Relaxed surfaces of MgLi2H4 (Cmmm)

Miller indices refer to the conventional cell with roughly a = 5.8 Å, b = 8.0 Å, c = 2.9 Å. A slab's termination, or an adsorbate's site, needn't be the most stable one. Unless it was free, the lattice is the bulk crystal's, which may come from another functional.

A (110) slab (12 H, 6 Li and 3 Mg atoms), relaxed in r2SCAN with the first 7 atoms held:
21
Lattice="2.9346 0 0 0 5.0727 0 0 0 27.3066" pbc="T T F"
Li 1.467 0.884 11.915
H 0 0.186 13.193
H 1.467 2.494 13.247
Mg 0 1.767 14.292
Li 1.467 4.304 14.292
H 1.467 1.041 15.337
H 0 3.349 15.392
Li 1.467 4.157 7.264
H 1.467 0.854 8.166
H 0 3.714 8.344
Mg 0 0.372 9.3
Li 1.467 2.945 9.962
H 1.467 4.715 10.398
H 0 1.86 10.485
Li 1.467 2.66 16.873
H 0 1.959 17.86
H 1.467 4.103 18.104
Li 1.467 0.752 19.156
Mg 0 3.328 19.291
H 0 5.048 19.961
H 1.467 2.412 20.055
